Relaxed structures from a DFT study of Ti substituting for Si at the (131) twin boundary in C54 TiSi2

They can include metastable forms and reference structures, such as a clean host or a free molecule. Learned potentials proposed many of the starting structures, and made any amorphous part.

A bicrystal and its third vector (Si47Ti25), relaxed in r2SCAN:
72
Lattice="4.885 0 -0.0053 1.3787 7.4844 -0.0074 -0.0296 -0.0215 27.6238" pbc="T T T"
Si 2.61 0.577 0.448
Ti 1.406 2.963 0.411
Si 5.23 5.357 0.401
Si 0.215 0.775 0.933
Ti 2.753 5.872 0.968
Si 3.833 3.395 1.123
Ti 5.141 6.972 2.627
Si 2.588 1.95 2.676
Si 1.454 4.503 2.736
Ti 5.039 2.376 3.236
Si 3.891 4.831 3.237
Si 2.694 7.366 3.298
Si 3.783 1.038 5.021
Ti 2.604 3.516 4.997
Si 1.43 5.992 4.973
Si 1.338 1.368 5.515
Ti 3.871 6.384 5.548
Si 5.047 3.904 5.579
Si 3.773 2.501 7.227
Ti 0.063 0.028 7.268
Si 2.61 5.031 7.3
Ti 1.33 2.894 7.83
Si 5.047 5.383 7.818
Si 2.502 0.422 7.877
Si 2.601 6.498 9.534
Si 4.936 1.552 9.564
Ti 3.773 4.051 9.562
Si 2.494 1.92 10.1
Si 1.335 4.412 10.166
Ti 5.041 6.901 10.176
Ti 1.248 0.538 11.819
Si 4.922 3.048 11.84
Si 3.751 5.574 11.961
Si 3.699 1.026 12.317
Si 1.245 5.806 12.283
Ti 2.454 3.419 12.468
Si 0.996 1.865 14.122
Ti 4.87 4.355 14.179
Ti 2.705 6.353 14.248
Ti 3.455 1.558 14.856
Si 2.398 3.873 14.98
Si 5.203 6.645 15.053
Ti 1.028 0.444 16.552
Si 4.783 2.92 16.589
Si 3.645 5.457 16.557
Si 2.327 2.586 17.1
Ti 1.211 5.078 17.072
Si 3.497 0.115 17.294
Ti 3.611 3.931 18.835
Si 4.799 1.475 18.879
Si 2.432 6.397 18.906
Si 4.877 6.056 19.421
Ti 2.344 1.05 19.455
Si 1.175 3.556 19.456
Si 2.451 4.933 21.114
Si 3.608 2.401 21.201
Ti 6.156 7.411 21.152
Si 1.172 2.06 21.698
Ti 4.897 4.535 21.732
Si 3.716 7.013 21.769
Si 3.607 0.931 23.43
Ti 2.445 3.41 23.424
Si 1.295 5.898 23.454
Si 4.885 3.024 24.025
Si 3.746 5.537 23.958
Ti 1.171 0.55 24.051
Si 1.271 4.329 25.732
Ti 4.934 6.864 25.806
Si 2.453 1.842 25.864
Si 2.482 6.387 26.093
Si 4.865 1.637 26.2
Ti 3.729 4.015 26.278
